Relaxed structures from a DFT study of C on Si's site next to a vacancy of Si in SiGe (F-43m); an ordered alloy

They can include metastable forms, forms that only their symmetry keeps from distorting, and reference structures, such as a clean host or a free molecule. Many lattices were held, and may come from another functional. Learned potentials proposed many of the starting structures, and made any amorphous part.

A supercell with the defect (1 C, 108 Ge and 106 Si atoms, charge +1, net moment 1 μB), relaxed in HSE06:
215
Lattice="-0.0001 0 -16.6403 16.6402 0 0.0001 0 -16.6402 0" pbc="T T T"
Ge 2.769 -13.854 -16.633
Ge 2.776 -8.324 -16.625
Ge 8.293 -8.294 -16.636
Ge 0.019 -5.556 -16.63
Ge 8.323 -2.776 -16.626
Ge 13.858 -2.768 -16.634
Ge 5.555 -0.019 -16.63
Si 1.386 -15.307 -15.325
Si 12.481 -15.257 -15.263
Si 9.705 -12.482 -15.257
Si 15.257 -12.48 -15.263
Si 6.933 -9.704 -15.254
Si 12.482 -9.706 -15.257
Si 4.164 -6.883 -15.314
Si 9.704 -6.933 -15.254
Si 1.468 -4.162 -15.341
Si 6.883 -4.164 -15.314
Si 4.161 -1.468 -15.341
Si 15.311 -1.384 -15.327
Si 6.935 -15.258 -15.25
Si 4.164 -12.476 -15.246
Si 1.387 -9.709 -15.249
Si 15.258 -6.935 -15.25
Si 12.477 -4.163 -15.248
Si 9.708 -1.387 -15.249
Ge 0 -13.896 -13.905
Ge 5.544 -13.877 -13.87
Ge 11.093 -13.869 -13.867
Ge 2.774 -11.092 -13.864
Ge 8.317 -11.095 -13.868
Ge 13.869 -11.093 -13.867
Ge 0.003 -8.321 -13.864
Ge 5.547 -8.285 -13.903
Ge 11.095 -8.318 -13.868
Ge 2.789 -5.552 -13.88
Ge 8.285 -5.547 -13.903
Ge 13.878 -5.543 -13.871
Ge 0.06 -2.771 -13.943
Ge 5.552 -2.789 -13.881
Ge 11.093 -2.774 -13.865
Ge 2.771 -0.059 -13.942
Ge 8.32 -0.003 -13.864
Ge 13.899 0 -13.906
Si 4.15 -15.289 -12.522
Si 9.706 -15.256 -12.478
Si 15.262 -15.262 -12.495
Si 1.39 -12.499 -12.498
Si 6.93 -12.484 -12.479
Si 12.482 -12.482 -12.483
Si 4.163 -9.685 -12.498
Si 9.708 -9.708 -12.481
Si 15.256 -9.707 -12.478
Si 1.391 -6.934 -12.484
Si 6.931 -6.931 -12.485
Si 12.484 -6.93 -12.48
Si 4.164 -4.165 -12.491
Si 9.686 -4.163 -12.499
Si 15.289 -4.15 -12.523
Si 1.398 -1.398 -12.503
Si 6.934 -1.391 -12.484
Si 12.5 -1.39 -12.499
Ge 2.774 -13.891 -11.116
Ge 8.313 -13.873 -11.088
Ge 13.871 -13.871 -11.101
Ge 0.002 -11.103 -11.099
Ge 5.541 -11.089 -11.103
Ge 11.094 -11.094 -11.094
Ge 2.779 -8.319 -11.09
Ge 8.319 -8.319 -11.096
Ge 13.872 -8.313 -11.089
Ge 0.013 -5.534 -11.11
Ge 5.548 -5.548 -11.093
Ge 11.089 -5.541 -11.103
Ge 2.779 -2.779 -11.106
Ge 8.319 -2.779 -11.09
Ge 13.891 -2.774 -11.117
Ge 0.011 -0.011 -11.111
Ge 5.534 -0.013 -11.11
Ge 11.103 -0.003 -11.1
Si 1.389 -15.262 -9.713
Si 6.916 -15.267 -9.71
Si 12.48 -15.255 -9.71
Si 4.153 -12.493 -9.707
Si 9.704 -12.483 -9.707
Si 15.254 -12.481 -9.71
Si 1.39 -9.707 -9.696
Si 6.931 -9.709 -9.707
Si 12.482 -9.704 -9.707
Si 4.161 -6.931 -9.701
Si 9.709 -6.931 -9.707
Si 15.266 -6.916 -9.71
Si 1.394 -4.157 -9.709
Si 6.931 -4.161 -9.701
Si 12.492 -4.153 -9.708
Si 4.157 -1.394 -9.708
Si 9.706 -1.39 -9.696
Si 15.262 -1.389 -9.713
Ge 0.002 -13.867 -8.327
Ge 5.536 -13.891 -8.306
Ge 11.088 -13.869 -8.321
Ge 2.779 -11.094 -8.298
Ge 8.317 -11.097 -8.319
Ge 13.869 -11.089 -8.321
Ge 0.007 -8.292 -8.308
Ge 5.548 -8.322 -8.318
Ge 11.097 -8.317 -8.319
Ge 2.778 -5.538 -8.31
Ge 8.322 -5.548 -8.318
Ge 13.89 -5.536 -8.306
Ge 0.011 -2.77 -8.319
Ge 5.538 -2.778 -8.31
Ge 11.094 -2.779 -8.298
Ge 2.77 -0.011 -8.319
Ge 8.291 -0.007 -8.307
Ge 13.867 -0.002 -8.328
Si 4.148 -15.29 -6.897
Si 9.689 -15.257 -6.937
Si 15.242 -15.242 -6.944
Si 1.379 -12.488 -6.918
Si 6.922 -12.489 -6.932
Si 12.474 -12.475 -6.937
Si 4.158 -9.687 -6.908
Si 9.707 -9.708 -6.932
Si 15.256 -9.689 -6.938
Si 1.4 -6.904 -6.9
Si 6.939 -6.939 -6.934
Si 12.489 -6.922 -6.932
Si 4.166 -4.166 -6.916
Si 9.687 -4.158 -6.908
Si 15.29 -4.149 -6.898
Si 1.385 -1.385 -6.924
Si 6.903 -1.4 -6.898
Si 12.488 -1.379 -6.918
Ge 16.627 -16.627 -5.559
Ge 13.856 -13.856 -5.551
Ge 2.778 -13.882 -5.523
Ge 8.301 -13.877 -5.541
Ge 0.003 -11.07 -5.55
Ge 5.543 -11.097 -5.543
Ge 11.092 -11.092 -5.543
Ge 2.784 -8.276 -5.501
Ge 8.323 -8.323 -5.546
Ge 13.877 -8.301 -5.542
Ge 5.559 -5.56 -5.54
Ge 0.043 -5.505 -5.462
Ge 11.097 -5.543 -5.544
Ge 2.771 -2.771 -5.533
Ge 8.276 -2.784 -5.501
Ge 13.882 -2.778 -5.524
Ge 5.502 -0.043 -5.461
Ge 11.07 -0.003 -5.549
Si 12.456 -15.245 -4.174
Si 9.692 -12.484 -4.158
Si 15.245 -12.456 -4.174
Si 1.395 -9.692 -4.155
Si 6.933 -9.713 -4.161
Si 12.483 -9.692 -4.158
Si 9.712 -6.932 -4.161
Si 9.691 -1.395 -4.155
Si 1.351 -15.27 -4.13
Si 6.917 -15.276 -4.141
Si 4.151 -12.484 -4.146
Si 4.181 -6.882 -4.098
Si 15.275 -6.917 -4.141
Si 6.88 -4.18 -4.098
Si 12.483 -4.151 -4.147
Si 15.269 -1.351 -4.131
Si 1.483 -4.099 -4.024
Si 4.095 -1.482 -4.021
Ge 13.84 -16.619 -2.78
Ge 5.519 -13.893 -2.774
Ge 11.069 -13.877 -2.773
Ge 16.619 -13.839 -2.781
Ge 2.773 -11.083 -2.767
Ge 8.302 -11.103 -2.773
Ge 13.876 -11.069 -2.773
Ge 0.053 -8.275 -2.762
Ge 5.56 -8.324 -2.772
Ge 11.103 -8.301 -2.773
Ge 8.323 -5.56 -2.773
Ge 13.892 -5.52 -2.775
Ge 11.083 -2.773 -2.767
Ge 8.274 -0.053 -2.762
Ge 0.046 -2.675 -2.703
Ge 2.668 -0.049 -2.695
Ge 2.977 -5.39 -2.584
Ge 5.388 -2.978 -2.583
Si 9.679 -15.282 -1.388
Si 15.243 -15.241 -1.407
Si 1.385 -12.476 -1.389
Si 6.914 -12.499 -1.374
Si 12.466 -12.467 -1.399
Si 4.163 -9.701 -1.384
Si 9.686 -9.686 -1.389
Si 15.281 -9.679 -1.388
Si 1.462 -6.876 -1.37
Si 6.899 -6.899 -1.394
Si 12.498 -6.915 -1.374
C 4.219 -4.22 -1.384
Si 9.701 -4.163 -1.384
Si 6.875 -1.462 -1.369
Si 12.476 -1.385 -1.389
Si 4.12 -15.296 -1.349
Si 15.296 -4.122 -1.35
Ge 5.413 -5.413 -0.164
Ge 3.001 -3.002 -0.245
Ge 0.06 -0.055 -0.177
Ge 8.316 -13.879 0.001
Ge 13.851 -13.851 0.002
Ge 0.004 -11.086 -0.001
Ge 5.544 -11.092 0.001
Ge 11.078 -11.078 -0.002
Ge 13.878 -8.316 0.001
Ge 11.092 -5.544 0.001
Ge 11.086 -0.004 -0.001
